Relaxed point defects in TiGeSi10N16 (Pm)

Each is one defect in a periodic cell, named by the atoms that it adds and removes. Nearby atoms may have rearranged, and its site needn't be the most stable one. Unless it was free, the lattice is the bulk crystal's, which may come from another functional.

One Si vacancy (Ge4N64Si39Ti4, charge -3, atomic moments summing to 0.7 μB), loosely relaxed in r2SCAN:
111
Lattice="3.8685 5.8805 -6.6223 3.8685 -5.8805 -6.6223 -11.6719 0 -6.6357" pbc="T T T"
Ge -3.717 0.001 -17.243
N -0.952 -0.001 -15.657
N -3.997 0.036 -15.512
N 3.791 -0.001 -15.439
Ti -5.547 -2.93 -14.827
Ti -5.591 -0.003 -14.807
Si 2.183 -0.001 -14.769
Ti -5.541 2.914 -14.83
Si -2.39 -2.898 -14.379
Si 5.176 -0.003 -14.403
Si -2.39 2.907 -14.379
N -2.395 -1.613 -13.389
N -2.399 1.622 -13.388
N -5.201 -2.941 -12.967
N 2.339 -0.002 -13.03
N -5.203 2.94 -12.967
N -5.2 -0.001 -12.925
Si -5.192 -4.405 -12.075
Si -5.139 -1.459 -12.079
Si 2.355 -1.472 -12.087
Si -5.139 1.458 -12.079
Si 2.356 1.468 -12.086
Si -5.193 4.403 -12.074
Si -2.231 -1.478 -11.775
Si -2.232 1.481 -11.775
Si -2.231 -4.395 -11.744
Si 5.367 -1.469 -11.72
Si 5.368 1.461 -11.719
Si -2.231 4.397 -11.744
N 6.183 -0.005 -11.353
N -6.704 -4.421 -11.273
N -6.704 4.42 -11.266
N -1.412 -2.962 -11.189
N -6.668 -1.481 -11.249
N -1.416 0.002 -11.245
N -6.667 1.48 -11.246
N -1.412 2.964 -11.189
N 3.747 -1.48 -11.068
N 3.748 1.47 -11.067
N -3.818 -4.386 -11.033
N -3.804 -1.474 -10.993
N 0.971 -1.474 -11.033
N -3.804 1.472 -10.993
N 0.971 1.472 -11.033
N -3.818 4.385 -11.033
Ge -7.516 -0.001 -10.66
Ge -7.536 -2.948 -10.645
Ge -7.538 2.946 -10.645
Si 0.154 -2.946 -10.528
Si 0.139 -0.001 -10.548
Si 0.154 2.944 -10.527
Si -4.07 -4.393 -9.306
Si -4.058 -1.469 -9.309
Si 3.494 -1.48 -9.35
Si -4.059 1.469 -9.309
Si 3.491 1.47 -9.348
Si -4.07 4.392 -9.307
N 2.67 -2.951 -8.855
N 2.674 -0.006 -8.855
N 2.667 2.942 -8.857
N -7.634 -2.876 -8.836
N -4.859 -2.921 -8.827
N -0.062 -2.929 -8.802
N -7.635 0.01 -8.838
N -4.854 0 -8.82
N -0.063 -0.001 -8.809
N -7.638 2.906 -8.835
N -4.86 2.921 -8.828
N -0.063 2.927 -8.802
N -10.475 -1.474 -8.661
N 5.035 -1.519 -8.676
N -10.476 1.458 -8.663
N 5.025 1.507 -8.664
N -2.481 -4.399 -8.568
N -2.48 -1.466 -8.561
N -2.48 1.463 -8.561
N -2.481 4.396 -8.567
Ti -9.418 -0.007 -8.198
Si -1.665 -2.935 -8.139
Si -1.662 -0.001 -8.138
Si -1.665 2.932 -8.139
Si 1.316 -2.939 -7.777
Si -6.257 0.004 -7.787
Si 1.32 -0.004 -7.778
Si 1.315 2.933 -7.777
N 1.332 -4.405 -6.84
N 1.361 -1.47 -6.82
N -6.221 -1.438 -6.849
N -6.223 1.446 -6.849
N 1.361 1.463 -6.821
N 1.332 4.399 -6.841
N -1.518 -2.938 -6.398
N -1.507 -0.003 -6.396
N -1.518 2.932 -6.399
N -9.048 -0.002 -6.343
Si -1.496 -1.472 -5.453
Si -1.497 1.467 -5.453
Si 1.52 -1.476 -5.075
Si 1.52 1.468 -5.076
N 2.336 -2.949 -4.63
N -5.291 0.001 -4.632
N 2.346 -0.004 -4.617
N 2.336 2.941 -4.634
N -2.889 -1.466 -4.409
N -0.1 -1.471 -4.428
N -2.889 1.464 -4.409
N -0.1 1.462 -4.428
Si -3.723 -0.001 -3.92
Si -0.364 -1.476 -2.708
Si -0.365 1.465 -2.709
N -1.186 -0.005 -2.217

One Ge vacancy (Ge3N64Si40Ti4, charge -4), loosely relaxed in r2SCAN:
111
Lattice="3.8685 5.8805 -6.6223 3.8685 -5.8805 -6.6223 -11.6719 0 -6.6357" pbc="T T T"
Ti -5.447 -0.021 -15.484
N -0.92 0.006 -15.379
N 3.799 -0.003 -15.428
N -3.728 0.154 -15.369
Ti -5.557 -2.945 -14.805
Si 2.189 0.001 -14.766
Ti -5.515 2.876 -14.814
Si -2.41 -2.917 -14.433
Si -2.385 0.035 -14.42
Si 5.18 -0.015 -14.367
Si -2.393 2.965 -14.426
N -2.322 -1.462 -13.466
N -2.294 1.514 -13.45
N -5.217 -0.006 -13.075
N -5.163 -2.946 -12.977
N 2.311 -0.003 -13.025
N -5.154 2.935 -12.979
Si -5.236 -1.418 -12.163
Si -5.229 1.409 -12.162
Si 2.34 -1.478 -12.08
Si 2.341 1.473 -12.082
Si -5.236 -4.412 -12.025
Si -5.241 4.406 -12.029
Si -2.23 -4.403 -11.738
Si -2.261 -1.462 -11.741
Si -2.256 1.489 -11.73
Si -2.233 4.427 -11.731
Si 5.349 -1.452 -11.644
Si 5.358 1.419 -11.64
N -1.411 -2.93 -11.261
N -6.71 -1.485 -11.264
N -1.433 0.01 -11.254
N -6.704 1.485 -11.259
N -1.412 2.956 -11.245
N -6.546 -4.46 -11.06
N -3.842 -1.464 -11.051
N 6 -0.021 -11.056
N 3.691 1.514 -11.051
N -6.572 4.468 -11.091
N -3.782 -4.414 -11.032
N 0.938 -1.465 -11.044
N 3.688 -1.541 -11.046
N -3.839 1.469 -11.047
N 0.939 1.469 -11.044
N -3.789 4.42 -11.029
Ge -7.489 -3.066 -10.671
Ge -7.544 0.001 -10.68
Ge -7.499 3.068 -10.685
Si 0.151 -2.937 -10.529
Si 0.135 0.002 -10.538
Si 0.154 2.943 -10.527
Si -4.075 -4.411 -9.342
Si -4.068 -1.467 -9.349
Si 3.478 -1.507 -9.326
Si -4.071 1.478 -9.346
Si 3.482 1.464 -9.332
Si -4.076 4.421 -9.337
N 2.649 -2.978 -8.828
N -4.826 -2.926 -8.805
N -0.078 -2.941 -8.804
N -7.615 -2.809 -8.835
N -4.854 0.006 -8.834
N -0.079 -0.002 -8.809
N 2.661 -0.018 -8.84
N -7.63 0.051 -8.845
N -4.838 2.94 -8.807
N -0.074 2.935 -8.802
N 2.657 2.935 -8.824
N -7.643 2.954 -8.836
N 5.022 -1.556 -8.665
N 5.038 1.495 -8.699
N -2.471 -4.404 -8.6
N -10.475 -1.506 -8.633
N -2.482 -1.462 -8.604
N -10.488 1.429 -8.636
N -2.484 1.466 -8.602
N -2.472 4.406 -8.599
Ti -9.412 -0.031 -8.163
Si -1.682 -2.937 -8.145
Si -1.677 0.001 -8.14
Si -1.68 2.939 -8.146
Si -6.275 0.019 -7.806
Si 1.309 -0.014 -7.764
Si 1.304 -2.968 -7.747
Si 1.308 2.937 -7.747
N 1.328 -4.433 -6.795
N 1.327 -1.485 -6.811
N -6.193 -1.444 -6.841
N -6.202 1.486 -6.849
N 1.327 1.456 -6.811
N 1.325 4.403 -6.797
N -1.553 -2.934 -6.407
N -8.995 -0.002 -6.351
N -1.535 -0.003 -6.398
N -1.554 2.93 -6.408
Si -1.491 -1.475 -5.445
Si -1.495 1.47 -5.448
Si 1.525 -1.504 -5.057
Si 1.52 1.471 -5.058
N -5.251 0.012 -4.653
N 2.33 -2.972 -4.618
N 2.319 -0.014 -4.618
N 2.32 2.94 -4.618
N -2.894 -1.471 -4.407
N -0.107 -1.477 -4.414
N -2.897 1.476 -4.409
N -0.112 1.45 -4.416
Si -3.7 0.003 -3.905
Si -0.353 -1.492 -2.683
Si -0.365 1.446 -2.687
N -1.2 -0.023 -2.208

One Ge vacancy (Ge3N64Si40Ti4, charge -3, atomic moments summing to 0.7 μB), loosely relaxed in r2SCAN:
111
Lattice="3.8685 5.8805 -6.6223 3.8685 -5.8805 -6.6223 -11.6719 0 -6.6357" pbc="T T T"
N -3.782 -2.703 -15.49
Ti -5.404 -0.081 -15.529
N -0.961 0.024 -15.429
N 3.797 -0.01 -15.406
N -3.726 0.479 -15.402
Ti -5.573 -3.001 -14.843
Ti -5.462 2.765 -14.849
Si 2.19 0.003 -14.748
Si -2.417 -2.846 -14.452
Si -2.404 0.122 -14.431
Si -2.365 3.015 -14.419
Si 5.183 -0.049 -14.346
N -2.344 -1.391 -13.484
N -2.25 1.568 -13.435
N -5.179 -0.028 -13.094
N -5.179 -2.977 -12.984
N 2.306 -0.004 -13.009
N -5.1 2.909 -13.015
Si -5.223 -1.437 -12.179
Si -5.201 1.396 -12.18
Si -5.171 -4.459 -12.087
Si 2.333 -1.479 -12.06
Si 2.336 1.472 -12.064
Si -5.209 4.393 -12.096
Si -2.22 -4.368 -11.749
Si -2.254 -1.424 -11.75
Si -2.236 1.521 -11.717
Si -2.225 4.456 -11.726
Si 5.332 -1.494 -11.62
Si 5.354 1.383 -11.611
N -6.633 -4.452 -11.273
N -1.41 -2.897 -11.269
N -6.712 -1.5 -11.292
N -6.692 1.507 -11.286
N -6.666 4.494 -11.344
N -1.426 0.034 -11.243
N -1.412 2.989 -11.221
N -3.837 -1.462 -11.065
N -3.828 1.477 -11.054
N -3.782 -4.409 -11.036
N 3.678 -1.563 -11.02
N 0.936 -1.457 -11.02
N 5.997 -0.066 -11.025
N 0.939 1.48 -11.019
N 3.688 1.483 -11.033
N -3.8 4.428 -11.04
Ge -7.523 0.011 -10.698
Ge -7.508 3.091 -10.724
Ge -7.511 -3.043 -10.648
Si 0.147 -2.926 -10.511
Si 0.137 0.012 -10.512
Si 0.156 2.956 -10.5
Si -4.065 -1.451 -9.363
Si -4.075 1.493 -9.356
Si -4.057 -4.399 -9.337
Si 3.468 -1.548 -9.296
Si 3.478 1.409 -9.314
Si -4.073 4.439 -9.342
N -4.86 0.021 -8.851
N -7.619 0.171 -8.869
N 2.645 -3.023 -8.802
N -4.831 -2.917 -8.84
N -0.083 -2.949 -8.784
N -7.578 -2.685 -8.844
N 2.647 -0.062 -8.815
N -0.087 -0.006 -8.784
N -0.075 2.932 -8.776
N 2.664 2.882 -8.794
N -4.86 2.965 -8.842
N 5.051 1.375 -8.71
N -2.479 -4.403 -8.583
N -10.453 -1.614 -8.632
N 5.011 -1.605 -8.62
N -2.494 -1.458 -8.595
N -10.487 1.355 -8.64
N -2.499 1.477 -8.589
N -2.488 4.416 -8.587
Ti -9.401 -0.108 -8.22
Si -1.687 -2.93 -8.128
Si -1.689 0.007 -8.127
Si -1.685 2.944 -8.131
Si -6.271 0.068 -7.816
Si 1.3 -3.003 -7.721
Si 1.3 -0.045 -7.736
Si 1.309 2.905 -7.721
N -6.215 1.544 -6.866
N 1.331 -4.471 -6.765
N 1.327 -1.52 -6.784
N -6.176 -1.397 -6.841
N 1.326 1.426 -6.782
N 1.324 4.373 -6.768
N -1.559 -2.935 -6.391
N -8.926 -0.022 -6.406
N -1.546 -0.003 -6.385
N -1.563 2.933 -6.393
Si -1.497 -1.473 -5.429
Si -1.505 1.469 -5.435
Si 1.513 -1.531 -5.03
Si 1.504 1.436 -5.031
N 2.327 -3.002 -4.572
N -5.257 0.044 -4.643
N 2.32 -0.044 -4.583
N 2.307 2.903 -4.572
N -2.897 -1.461 -4.386
N -0.116 -1.502 -4.391
N -0.127 1.424 -4.398
N -2.902 1.485 -4.389
Si -3.703 0.014 -3.885
Si -0.347 -1.547 -2.656
Si -0.378 1.4 -2.671
N -1.191 -0.075 -2.178

One interstitial N atom (Ge4N65Si40Ti4, charge +1), loosely relaxed in r2SCAN:
113
Lattice="3.8685 5.8805 -6.6223 3.8685 -5.8805 -6.6223 -11.6719 0 -6.6357" pbc="T T T"
Ge -3.666 -0.012 -17.41
N -3.768 -2.822 -15.478
N -0.946 -0.001 -15.47
N -3.632 0.205 -15.512
N -3.634 2.733 -15.511
N 3.795 0.001 -15.399
N -4.273 1.471 -15.416
Ti -5.592 -2.911 -14.866
Ti -5.638 0.083 -14.874
Ti -5.638 2.858 -14.87
Si 2.2 -0.002 -14.733
Si -2.39 -2.929 -14.437
Si -2.259 0.006 -14.365
Si -2.259 2.936 -14.366
Si 5.167 0.005 -14.345
N -2.33 -1.466 -13.471
N -2.294 1.471 -13.443
N -5.151 -2.934 -13.018
N -5.144 0.003 -13.028
N 2.329 0.001 -12.997
N -5.143 2.938 -13.025
Si -5.148 -4.41 -12.139
Si -5.149 -1.461 -12.131
Si 2.343 -1.473 -12.059
Si -5.161 1.469 -12.12
Si 2.349 1.469 -12.052
Si -5.149 4.401 -12.129
Si -2.212 -4.41 -11.749
Si -2.207 -1.473 -11.719
Si -2.21 1.47 -11.689
Si -2.208 4.413 -11.719
Si 5.335 -1.48 -11.65
Si 5.333 1.47 -11.633
N -6.695 -4.41 -11.368
N -1.399 -2.946 -11.266
N -6.67 -1.452 -11.313
N -6.666 1.471 -11.263
N -6.672 4.393 -11.314
N -1.399 -0.004 -11.247
N -1.399 2.944 -11.247
N -3.807 -4.411 -11.055
N 6.164 -0.004 -11.117
N -3.806 -1.469 -11.048
N 0.962 -1.473 -11.004
N 3.73 -1.474 -11.016
N -3.813 1.469 -11.039
N 0.966 1.47 -10.996
N 3.731 1.469 -10.987
N -3.806 4.408 -11.046
Ge -7.534 -2.928 -10.787
Ge -7.55 0.003 -10.685
Ge -7.551 2.938 -10.684
Si 0.165 -2.943 -10.502
Si 0.169 -0.003 -10.491
Si 0.169 2.943 -10.491
Si -4.011 -4.41 -9.345
Si -4.031 -1.459 -9.336
Si 3.432 -1.471 -9.309
Si -4.06 1.47 -9.327
Si 3.361 1.47 -9.284
Si -4.031 4.399 -9.335
N -7.637 -0.116 -8.857
N -4.868 -0.003 -8.859
N -4.868 2.944 -8.86
N -4.815 -2.938 -8.849
N -0.074 -2.939 -8.777
N 2.662 -2.949 -8.792
N -0.1 0.003 -8.774
N 2.587 -0.024 -8.839
N -0.1 2.94 -8.774
N 2.587 2.966 -8.838
N -10.487 1.47 -8.655
N -2.47 -4.41 -8.581
N -2.485 -1.468 -8.575
N 5.004 -1.436 -8.61
N -2.505 1.47 -8.572
N -2.485 4.409 -8.575
N 4.796 1.471 -8.371
Ti -9.461 -0.029 -8.242
Si -1.669 -2.937 -8.111
Si -1.689 0.004 -8.109
Si -1.689 2.936 -8.109
Si -6.259 -0.01 -7.815
Si 1.299 -2.944 -7.723
Si 1.27 -0.007 -7.724
Si 1.269 2.95 -7.724
N -6.244 1.471 -6.875
N 1.35 -4.409 -6.752
N -6.199 -1.473 -6.848
N 1.343 -1.477 -6.765
N 1.337 1.471 -6.779
N 1.342 4.419 -6.765
N -1.539 -2.942 -6.375
N -9.02 -0.007 -6.395
N -1.545 0.001 -6.377
N -1.546 2.938 -6.377
Si -1.525 -1.469 -5.436
Si -1.52 1.469 -5.434
Si 1.468 -1.46 -5.028
Si 1.477 1.47 -5.041
N -5.267 0.006 -4.644
N 2.296 -2.935 -4.496
N 2.307 0.002 -4.549
N 2.306 2.938 -4.548
N -2.907 -1.467 -4.381
N -0.138 -1.468 -4.394
N -2.899 1.47 -4.376
N -0.13 1.469 -4.397
Si -3.703 0.003 -3.88
Si -0.436 -1.47 -2.687
Si -0.406 1.47 -2.685
N -1.206 0.01 -2.17
N 1.136 -1.505 -1.988

One interstitial N atom (Ge4N65Si40Ti4, charge +3), loosely relaxed in r2SCAN:
113
Lattice="3.8685 5.8805 -6.6223 3.8685 -5.8805 -6.6223 -11.6719 0 -6.6357" pbc="T T T"
Ge -3.733 -0.014 -17.263
N -1.004 -0.039 -15.468
N -3.571 2.745 -15.499
N -3.798 -0.056 -15.426
N -6.586 -1.259 -15.285
N -6.217 2.949 -15.172
Ti -5.57 -2.79 -14.854
Si 2.222 -0.042 -14.773
Ti -5.558 0.219 -14.821
Si -2.405 -3.007 -14.421
Si -2.382 -0.072 -14.41
Si 5.172 0.017 -14.377
Si -2.184 2.788 -14.422
Ti -4.576 3.783 -14.427
N -2.382 -1.538 -13.478
N -2.305 1.383 -13.444
N -5.214 -2.963 -13.01
N -5.211 0.004 -12.987
N 2.337 -0.029 -13.041
N -5.128 2.939 -12.859
Si -5.194 -4.462 -12.154
Si -5.183 -1.495 -12.102
Si 2.356 -1.491 -12.083
Si 2.333 1.447 -12.135
Si -5.171 1.439 -12.028
Si -5.235 4.395 -11.949
Si -2.224 -4.471 -11.755
Si -2.217 -1.527 -11.74
Si 5.345 -1.446 -11.676
Si -2.211 1.401 -11.701
Si 5.354 1.49 -11.724
Si -2.251 4.347 -11.699
N -6.694 -4.479 -11.318
N -1.409 -3.004 -11.29
N -6.686 -1.501 -11.255
N -1.397 -0.063 -11.254
N -1.402 2.894 -11.282
N 6.158 0.035 -11.187
N -6.697 1.431 -11.22
N -6.735 4.386 -11.192
N -3.834 -4.491 -11.093
N -3.818 -1.509 -11.059
N 3.73 1.494 -11.095
N 0.973 -1.503 -11.035
N 3.743 -1.452 -11.035
N -3.803 1.408 -11.002
N 0.993 1.441 -11.012
N -3.828 4.411 -10.987
Ge -7.55 -3 -10.739
Ge -7.572 -0.048 -10.669
Ge -7.596 2.9 -10.648
Si 0.166 -2.973 -10.544
Si 0.175 -0.04 -10.527
Si 0.166 2.909 -10.517
Si -4.009 -4.489 -9.367
Si -4.011 -1.5 -9.35
Si 3.291 1.542 -9.449
Si 3.492 -1.396 -9.327
Si -4.051 1.426 -9.293
Si -4.051 4.367 -9.272
N 2.57 2.99 -8.858
N -4.734 -2.995 -8.84
N -0.062 -2.948 -8.822
N 2.687 -2.865 -8.816
N -7.742 -0.222 -8.796
N -4.89 -0.063 -8.843
N -0.054 -0.002 -8.805
N 2.688 0.068 -8.811
N -7.664 2.808 -8.825
N -4.874 2.892 -8.829
N -0.101 2.917 -8.8
N -0.05 5.846 -8.824
N -2.444 -4.464 -8.652
N 4.921 1.805 -8.722
N -2.456 -1.486 -8.625
N -2.492 1.435 -8.574
N -2.48 4.376 -8.582
Ti -9.616 0.111 -8.338
Si -1.663 -2.973 -8.178
Si -1.652 -0.024 -8.149
Si -1.686 2.907 -8.123
Si 1.304 -2.905 -7.77
Si -6.263 -0.067 -7.808
Si 1.303 0.03 -7.748
Si 1.244 2.962 -7.726
N -6.362 -1.591 -6.876
N -6.272 1.388 -6.871
N 1.353 -4.386 -6.83
N 1.365 -1.437 -6.803
N 1.36 1.489 -6.781
N 1.35 4.434 -6.793
N -9.138 -0.12 -6.461
N -1.56 -2.966 -6.44
N -1.534 -0.024 -6.415
N -1.522 2.918 -6.397
Si -1.534 -1.498 -5.508
Si -1.527 1.445 -5.477
Si 1.485 -1.469 -5.078
Si 1.462 1.493 -5.045
N -5.266 -0.068 -4.699
N 2.33 -2.932 -4.619
N 2.29 2.957 -4.555
N -0.135 -1.486 -4.456
N 2.257 0.004 -4.457
N -2.876 -1.504 -4.394
N -2.894 1.435 -4.405
N -0.146 1.469 -4.427
Si -3.704 -0.035 -3.926
Si -0.56 -1.456 -2.808
Si -0.447 1.547 -2.74
N -1.141 0.034 -2.173
N 1.118 -1.71 -2.064
N 1.143 1.619 -2.047

One interstitial N atom (Ge4N65Si40Ti4, charge -1), loosely relaxed in r2SCAN:
113
Lattice="3.8685 5.8805 -6.6223 3.8685 -5.8805 -6.6223 -11.6719 0 -6.6357" pbc="T T T"
Ge -3.729 -0.002 -17.217
N 3.793 -0.005 -15.468
N -3.84 0.011 -15.398
N -1.022 -0.002 -15.396
N -3.841 2.935 -15.398
Ti -5.6 -2.931 -14.793
Si 2.2 -0.007 -14.794
Ti -5.662 0.022 -14.695
Ti -5.662 2.906 -14.696
Si -2.434 -2.94 -14.392
Si -2.458 0.001 -14.381
Si 5.181 -0.005 -14.435
Si -2.458 2.937 -14.381
N -6.79 1.464 -14.108
N -2.399 -1.477 -13.435
N -2.393 1.469 -13.429
N 2.325 -0.015 -13.067
N -5.215 -2.95 -12.933
N -5.08 -0.039 -12.858
N -5.08 2.972 -12.859
Si 2.33 1.466 -12.164
Si 2.37 -1.472 -12.108
Si -5.223 -4.413 -12.037
Si -5.181 -1.491 -12.013
Si -5.169 1.467 -12.042
Si -5.18 4.425 -12.014
Si 5.37 1.468 -11.757
Si -2.263 -4.413 -11.706
Si -2.254 -1.478 -11.701
Si 5.382 -1.472 -11.736
Si -2.251 1.469 -11.698
Si -2.254 4.414 -11.701
N -1.421 -2.949 -11.262
N -1.423 -0.007 -11.258
N 6.202 0 -11.301
N -1.423 2.944 -11.258
N -6.699 -4.415 -11.169
N -6.686 -1.489 -11.183
N -6.657 1.468 -11.179
N 3.726 1.466 -11.178
N -6.685 4.423 -11.184
N 0.964 -1.474 -11.076
N 3.767 -1.468 -11.082
N 0.96 1.467 -11.08
N -3.847 -4.414 -10.992
N -3.819 -1.519 -10.961
N -3.809 1.467 -10.961
N -3.819 4.452 -10.961
Ge -7.596 -2.946 -10.595
Si 0.164 -2.945 -10.567
Ge -7.559 -0.002 -10.643
Si 0.159 -0.006 -10.559
Ge -7.56 2.938 -10.643
Si 0.159 2.941 -10.56
Si 3.392 1.467 -9.499
Si 3.48 -1.469 -9.368
Si -4.09 -4.413 -9.28
Si -4.076 -1.479 -9.265
Si -4.069 1.467 -9.271
Si -4.076 4.413 -9.264
N 5.013 1.466 -8.964
N 2.661 -2.944 -8.894
N 2.637 0.002 -8.925
N 2.637 2.932 -8.924
N -4.891 -2.943 -8.774
N -0.076 -2.94 -8.846
N -7.674 0.002 -8.814
N -4.875 -0.003 -8.777
N -0.077 0.002 -8.837
N -7.673 2.942 -8.814
N -4.875 2.939 -8.777
N -0.077 2.935 -8.838
N -2.489 -4.413 -8.601
N -2.485 -1.466 -8.584
N 5.007 -1.48 -8.615
N -2.486 1.467 -8.565
N -2.484 4.4 -8.583
Si -1.669 -2.938 -8.172
Ti -9.468 -0.015 -8.17
Si -1.664 -0.001 -8.147
Si -1.664 2.935 -8.147
Si 1.312 -2.941 -7.812
Si -6.303 -0.002 -7.769
Si 1.312 0.002 -7.806
Si 1.312 2.934 -7.805
N 1.355 -4.413 -6.875
N 1.357 -1.469 -6.859
N 1.348 1.468 -6.851
N 1.357 4.405 -6.858
N -6.268 -1.465 -6.813
N -6.279 1.469 -6.819
N -1.544 -2.934 -6.444
N -1.507 -0.003 -6.417
N -1.507 2.937 -6.417
N -9.084 0.003 -6.31
Si -1.498 -1.475 -5.487
Si -1.489 1.467 -5.479
Si 1.51 -1.476 -5.115
Si 1.514 1.465 -5.11
N 2.335 -2.945 -4.677
N -5.289 0.004 -4.64
N 2.334 -0.006 -4.635
N 2.333 2.937 -4.636
N -2.903 -1.472 -4.454
N -0.103 -1.481 -4.458
N -2.898 1.467 -4.452
N -0.097 1.465 -4.451
Si -3.704 0 -3.945
Si -0.387 -1.479 -2.745
Si -0.382 1.467 -2.741
N -1.206 -0.003 -2.272
N 1.141 -1.469 -1.994
N 1.173 1.467 -2.022

One interstitial N atom (Ge4N65Si40Ti4, charge -3), loosely relaxed in r2SCAN:
113
Lattice="3.8685 5.8805 -6.6223 3.8685 -5.8805 -6.6223 -11.6719 0 -6.6357" pbc="T T T"
Ge -3.751 -0.015 -17.188
N 3.794 0.006 -15.456
N -3.894 -0.026 -15.37
N -1.039 -0.005 -15.385
N -3.893 2.966 -15.371
Ti -5.601 -2.907 -14.781
Si 2.205 0 -14.769
Ti -5.812 0.13 -14.733
Ti -5.807 2.806 -14.737
Si -2.443 -2.944 -14.39
Si -2.505 -0.007 -14.388
Si 5.181 0.026 -14.379
Si -2.504 2.943 -14.387
N -7.128 1.465 -14.148
N -2.414 -1.485 -13.428
N -2.418 1.468 -13.434
N 2.33 -0.007 -13.046
N -5.235 -2.946 -12.913
N -5.131 -0.018 -12.889
N -5.133 2.95 -12.891
Si 2.386 -1.47 -12.108
Si 2.376 1.467 -12.087
Si -5.251 -4.414 -12.011
Si -5.196 -1.466 -12.02
Si -5.196 1.466 -12.046
Si -5.197 4.399 -12.021
Si 5.402 -1.486 -11.783
Si -2.268 -4.413 -11.692
Si -2.26 -1.48 -11.697
Si -2.26 1.467 -11.706
Si -2.26 4.414 -11.697
N 6.317 -0.084 -11.478
Si 5.4 1.467 -11.459
N -1.422 -2.949 -11.254
N -1.433 -0.01 -11.265
N -1.432 2.945 -11.266
N -6.692 -4.413 -11.101
N -6.649 -1.478 -11.117
N 0.967 -1.477 -11.078
N 3.785 -1.498 -11.095
N -6.623 1.467 -11.098
N 0.92 1.467 -11.116
N 3.699 1.466 -11.064
N -6.648 4.413 -11.117
N -3.853 -4.414 -10.98
N -3.826 -1.506 -10.963
N -3.821 1.467 -10.969
N -3.827 4.438 -10.965
Ge -7.619 -2.93 -10.567
Ge -7.566 0 -10.638
Si 0.162 0.002 -10.575
Ge -7.565 2.936 -10.638
Si 0.162 2.934 -10.575
Si 0.168 -2.944 -10.548
N 5.503 1.469 -9.605
Si 3.469 -1.472 -9.383
Si -4.104 -4.414 -9.263
Si -4.083 -1.481 -9.261
Si -4.07 1.467 -9.275
Si -4.083 4.416 -9.262
Si 3.738 1.466 -9.208
N 2.66 -2.954 -8.879
N -0.076 0.004 -8.859
N 2.672 -0.013 -8.925
N -0.076 2.932 -8.859
N 2.672 2.947 -8.924
N -4.907 -2.941 -8.762
N -0.076 -2.949 -8.834
N -7.68 0.015 -8.804
N -4.872 -0.002 -8.763
N -7.68 2.923 -8.804
N -4.872 2.937 -8.763
N -10.477 1.466 -8.653
N -2.5 -4.413 -8.586
N -2.487 -1.472 -8.578
N 5.012 -1.47 -8.647
N -2.482 1.468 -8.576
N -2.487 4.407 -8.579
Ti -9.468 -0.041 -8.158
Si -1.654 -0.003 -8.153
Si -1.654 2.938 -8.153
Si -1.663 -2.946 -8.147
Si 1.312 -2.97 -7.757
Si -6.311 0 -7.766
Si 1.339 0.004 -7.845
Si 1.339 2.932 -7.844
N 1.305 -1.446 -6.885
N 1.329 1.468 -6.877
N 1.305 4.383 -6.885
N 1.32 -4.412 -6.8
N -6.283 -1.459 -6.806
N -6.283 1.469 -6.807
N -1.539 -2.939 -6.424
N -1.519 0 -6.422
N -1.519 2.934 -6.422
N -9.104 -0.001 -6.291
Si -1.483 -1.477 -5.485
Si -1.488 1.467 -5.479
Si 1.534 -1.46 -5.161
Si 1.52 1.468 -5.142
N 2.449 -2.862 -4.857
N 2.348 0.013 -4.668
N 2.349 2.922 -4.668
N -5.291 0.003 -4.632
N -2.902 -1.468 -4.456
N -0.083 -1.45 -4.472
N -0.091 1.466 -4.454
N -2.899 1.467 -4.449
Si -3.7 -0.002 -3.926
Si -0.4 -1.475 -2.76
Si -0.372 1.468 -2.731
N -1.207 0.009 -2.256
N 1.144 -1.477 -2.026
